Relaxed structures from a DFT study of a single Cu adatom at a close-packed step, with Sn in every second site of its edge, of Cu(100)

They can include metastable forms and reference structures, such as a clean host or a free molecule. Learned potentials proposed many of the starting structures, and made any amorphous part.

A clean slab (Cu78Sn2), relaxed in r2SCAN+rVV10 with the first 40 atoms held:
80
Lattice="10.0709 0 0 1.2589 11.4688 0 0 0 22.9" pbc="T T F"
Cu 1.259 7.6 2
Cu 3.777 7.6 2
Cu 6.294 7.6 2
Cu 8.812 7.6 2
Cu 1.259 10.087 2.391
Cu 3.777 10.087 2.391
Cu 6.294 10.087 2.391
Cu 8.812 10.087 2.391
Cu 2.518 1.105 2.782
Cu 5.035 1.105 2.782
Cu 7.553 1.105 2.782
Cu 10.071 1.105 2.782
Cu 2.518 3.593 3.172
Cu 5.035 3.593 3.172
Cu 7.553 3.593 3.172
Cu 10.071 3.593 3.172
Cu 2.518 6.08 3.563
Cu 5.035 6.08 3.563
Cu 7.553 6.08 3.563
Cu 10.071 6.08 3.563
Cu 2.518 8.567 3.954
Cu 5.035 8.567 3.954
Cu 7.553 8.567 3.954
Cu 10.071 8.567 3.954
Cu 2.518 11.054 4.345
Cu 5.035 11.054 4.345
Cu 7.553 11.054 4.345
Cu 10.071 11.054 4.345
Cu 1.259 2.073 4.736
Cu 3.777 2.073 4.736
Cu 6.294 2.073 4.736
Cu 8.812 2.073 4.736
Cu 1.259 4.56 5.127
Cu 3.777 4.56 5.127
Cu 6.294 4.56 5.127
Cu 8.812 4.56 5.127
Cu 1.259 7.047 5.517
Cu 3.777 7.047 5.517
Cu 6.294 7.047 5.517
Cu 8.812 7.047 5.517
Cu 1.259 9.536 5.92
Cu 3.777 9.533 5.925
Cu 6.295 9.536 5.92
Cu 8.813 9.533 5.925
Cu 2.518 0.532 6.318
Cu 5.036 0.529 6.321
Cu 7.553 0.532 6.318
Cu 10.072 0.529 6.321
Cu 2.518 3.02 6.698
Cu 5.037 3.019 6.697
Cu 7.553 3.02 6.698
Cu 10.073 3.019 6.697
Cu 2.518 5.515 7.085
Cu 5.037 5.515 7.085
Cu 7.554 5.515 7.085
Cu 10.073 5.515 7.085
Cu 2.521 8.01 7.47
Cu 5.032 8.009 7.469
Cu 7.557 8.01 7.47
Cu 10.067 8.009 7.469
Cu 2.515 10.527 7.917
Cu 5.035 10.524 7.914
Cu 7.551 10.527 7.917
Cu 10.07 10.524 7.914
Cu 1.26 1.529 8.232
Cu 3.777 1.521 8.231
Cu 6.295 1.529 8.232
Cu 8.812 1.521 8.231
Cu 1.26 4.002 8.605
Cu 3.779 3.987 8.601
Cu 6.296 4.002 8.605
Cu 8.814 3.987 8.601
Cu 3.778 6.443 8.997
Cu 8.813 6.443 8.997
Cu 1.26 6.473 8.989
Cu 6.295 6.473 8.989
Cu 1.256 8.942 9.386
Cu 6.292 8.942 9.386
Sn 3.774 9.018 9.796
Sn 8.81 9.018 9.796

A clean slab (Cu78Sn2), relaxed in PBEsol with the first 40 atoms held:
80
Lattice="10.08 0 0 1.26 11.4791 0 0 0 22.9206" pbc="T T F"
Cu 1.26 7.607 2.002
Cu 3.78 7.607 2.002
Cu 6.3 7.607 2.002
Cu 8.82 7.607 2.002
Cu 1.26 10.096 2.393
Cu 3.78 10.096 2.393
Cu 6.3 10.096 2.393
Cu 8.82 10.096 2.393
Cu 2.52 1.106 2.784
Cu 5.04 1.106 2.784
Cu 7.56 1.106 2.784
Cu 10.08 1.106 2.784
Cu 2.52 3.596 3.175
Cu 5.04 3.596 3.175
Cu 7.56 3.596 3.175
Cu 10.08 3.596 3.175
Cu 2.52 6.085 3.566
Cu 5.04 6.085 3.566
Cu 7.56 6.085 3.566
Cu 10.08 6.085 3.566
Cu 2.52 8.575 3.958
Cu 5.04 8.575 3.958
Cu 7.56 8.575 3.958
Cu 10.08 8.575 3.958
Cu 2.52 11.064 4.349
Cu 5.04 11.064 4.349
Cu 7.56 11.064 4.349
Cu 10.08 11.064 4.349
Cu 1.26 2.075 4.74
Cu 3.78 2.075 4.74
Cu 6.3 2.075 4.74
Cu 8.82 2.075 4.74
Cu 1.26 4.564 5.131
Cu 3.78 4.564 5.131
Cu 6.3 4.564 5.131
Cu 8.82 4.564 5.131
Cu 1.26 7.053 5.522
Cu 3.78 7.053 5.522
Cu 6.3 7.053 5.522
Cu 8.82 7.053 5.522
Cu 1.26 9.545 5.925
Cu 3.781 9.542 5.931
Cu 6.3 9.545 5.925
Cu 8.821 9.542 5.931
Cu 2.52 0.532 6.322
Cu 5.041 0.53 6.324
Cu 7.56 0.532 6.322
Cu 10.081 0.53 6.324
Cu 2.52 3.024 6.701
Cu 5.042 3.023 6.701
Cu 7.56 3.024 6.701
Cu 10.082 3.023 6.701
Cu 2.52 5.521 7.089
Cu 5.042 5.521 7.089
Cu 7.56 5.521 7.089
Cu 10.082 5.521 7.089
Cu 2.523 8.017 7.474
Cu 5.036 8.017 7.473
Cu 7.563 8.017 7.474
Cu 10.076 8.017 7.473
Cu 2.517 10.537 7.923
Cu 5.04 10.535 7.92
Cu 7.557 10.537 7.923
Cu 10.08 10.535 7.92
Cu 1.261 1.532 8.233
Cu 3.78 1.524 8.232
Cu 6.301 1.532 8.233
Cu 8.82 1.524 8.232
Cu 1.261 4.007 8.606
Cu 3.782 3.992 8.603
Cu 6.301 4.007 8.606
Cu 8.822 3.992 8.603
Cu 3.781 6.45 9
Cu 8.821 6.45 9
Cu 1.261 6.481 8.993
Cu 6.301 6.481 8.993
Cu 1.258 8.949 9.388
Cu 6.298 8.949 9.388
Sn 3.778 9.022 9.793
Sn 8.818 9.022 9.793

A clean slab (Cu78Sn2), relaxed in RPBE with the first 40 atoms held:
80
Lattice="10.3891 0 0 1.2986 11.8312 0 0 0 23.6236" pbc="T T F"
Cu 1.299 7.84 2.063
Cu 3.896 7.84 2.063
Cu 6.493 7.84 2.063
Cu 9.091 7.84 2.063
Cu 1.299 10.406 2.466
Cu 3.896 10.406 2.466
Cu 6.493 10.406 2.466
Cu 9.091 10.406 2.466
Cu 2.597 1.14 2.87
Cu 5.194 1.14 2.87
Cu 7.792 1.14 2.87
Cu 10.389 1.14 2.87
Cu 2.597 3.706 3.273
Cu 5.194 3.706 3.273
Cu 7.792 3.706 3.273
Cu 10.389 3.706 3.273
Cu 2.597 6.272 3.676
Cu 5.194 6.272 3.676
Cu 7.792 6.272 3.676
Cu 10.389 6.272 3.676
Cu 2.597 8.838 4.079
Cu 5.194 8.838 4.079
Cu 7.792 8.838 4.079
Cu 10.389 8.838 4.079
Cu 2.597 11.403 4.482
Cu 5.194 11.403 4.482
Cu 7.792 11.403 4.482
Cu 10.389 11.403 4.482
Cu 1.299 2.138 4.886
Cu 3.896 2.138 4.886
Cu 6.493 2.138 4.886
Cu 9.091 2.138 4.886
Cu 1.299 4.704 5.289
Cu 3.896 4.704 5.289
Cu 6.493 4.704 5.289
Cu 9.091 4.704 5.289
Cu 1.299 7.27 5.692
Cu 3.896 7.27 5.692
Cu 6.493 7.27 5.692
Cu 9.091 7.27 5.692
Cu 1.299 9.834 6.102
Cu 3.897 9.831 6.11
Cu 6.493 9.834 6.102
Cu 9.091 9.831 6.11
Cu 2.597 0.544 6.515
Cu 5.195 0.541 6.517
Cu 7.792 0.544 6.515
Cu 10.39 0.541 6.517
Cu 2.597 3.117 6.903
Cu 5.196 3.116 6.903
Cu 7.792 3.117 6.903
Cu 10.391 3.116 6.903
Cu 2.597 5.692 7.306
Cu 5.196 5.692 7.306
Cu 7.792 5.692 7.306
Cu 10.391 5.692 7.306
Cu 2.6 8.265 7.706
Cu 5.191 8.264 7.706
Cu 7.795 8.265 7.706
Cu 10.386 8.264 7.706
Cu 2.597 10.858 8.163
Cu 5.194 10.855 8.16
Cu 7.791 10.858 8.163
Cu 10.388 10.855 8.16
Cu 1.299 1.581 8.475
Cu 3.896 1.574 8.474
Cu 6.494 1.581 8.475
Cu 9.091 1.574 8.474
Cu 1.3 4.131 8.864
Cu 3.897 4.117 8.861
Cu 6.494 4.131 8.864
Cu 9.092 4.117 8.861
Cu 1.299 6.681 9.264
Cu 3.896 6.654 9.275
Cu 6.494 6.681 9.264
Cu 9.091 6.654 9.275
Cu 1.297 9.232 9.679
Cu 6.492 9.232 9.679
Sn 3.895 9.304 10.092
Sn 9.089 9.304 10.092
